Relaxed crystal structures

Hg3S2Cl2 (I213), relaxed in HSE06+D3:
{"group": "I2_13", "cell": {"a": 8.896}, "sites": [["Hg", "12b", 0.3078, 0, 0.25], ["S", "8a", 0.2673, 0.2673, 0.2673], ["Cl", "8a", 0.01, 0.01, 0.01]]}

Hg3Te2Cl2 (I213), relaxed in HSE06+D3:
{"group": "I2_13", "cell": {"a": 9.25}, "sites": [["Hg", "12b", 0.3179, 0, 0.25], ["Te", "8a", 0.2857, 0.2857, 0.2857], ["Cl", "8a", 0.0258, 0.0258, 0.0258]]}

Hg3Te2Br2 (I213), relaxed in HSE06+D3:
{"group": "I2_13", "cell": {"a": 9.494}, "sites": [["Hg", "12b", 0.3131, 0, 0.25], ["Te", "8a", 0.2797, 0.2797, 0.2797], ["Br", "8a", 0.0202, 0.0202, 0.0202]]}

Hg3Te2I2 (I213), relaxed in HSE06+D3:
{"group": "I2_13", "cell": {"a": 9.875}, "sites": [["Hg", "12b", 0.3066, 0, 0.25], ["Te", "8a", 0.2698, 0.2698, 0.2698], ["I", "8a", 0.0089, 0.0089, 0.0089]]}

Hg5As2 (I213), relaxed in HSE06+D3:
{"group": "I2_13", "cell": {"a": 9.406}, "sites": [["Hg", "12b", 0.2787, 0, 0.25], ["As", "8a", 0.2685, 0.2685, 0.2685], ["Hg", "8a", -0.0328, -0.0328, -0.0328]]}

Hg3S2I2 (I213), relaxed in HSE06+D3:
{"group": "I2_13", "cell": {"a": 9.505}, "sites": [["Hg", "12b", 0.2908, 0, 0.25], ["S", "8a", 0.251, 0.251, 0.251], ["I", "8a", -0.0069, -0.0069, -0.0069]]}

Na2Hg2Te3 (I213), relaxed in HSE06+D3:
{"group": "I2_13", "cell": {"a": 9.783}, "sites": [["Te", "12b", 0.3921, 0, 0.25], ["Hg", "8a", 0.2251, 0.2251, 0.2251], ["Na", "8a", 0.0454, 0.0454, 0.0454]]}

Cs2Hg3Ge2 (I213), relaxed in HSE06+D3:
{"group": "I2_13", "cell": {"a": 10.068}, "sites": [["Hg", "12b", 0.2362, 0, 0.25], ["Ge", "8a", 0.2551, 0.2551, 0.2551], ["Cs", "8a", -0.0362, -0.0362, -0.0362]]}

Hg3Se2Cl2 (I213), relaxed in HSE06+D3:
{"group": "I2_13", "cell": {"a": 9.016}, "sites": [["Hg", "12b", 0.3118, 0, 0.25], ["Se", "8a", 0.2762, 0.2762, 0.2762], ["Cl", "8a", 0.0173, 0.0173, 0.0173]]}
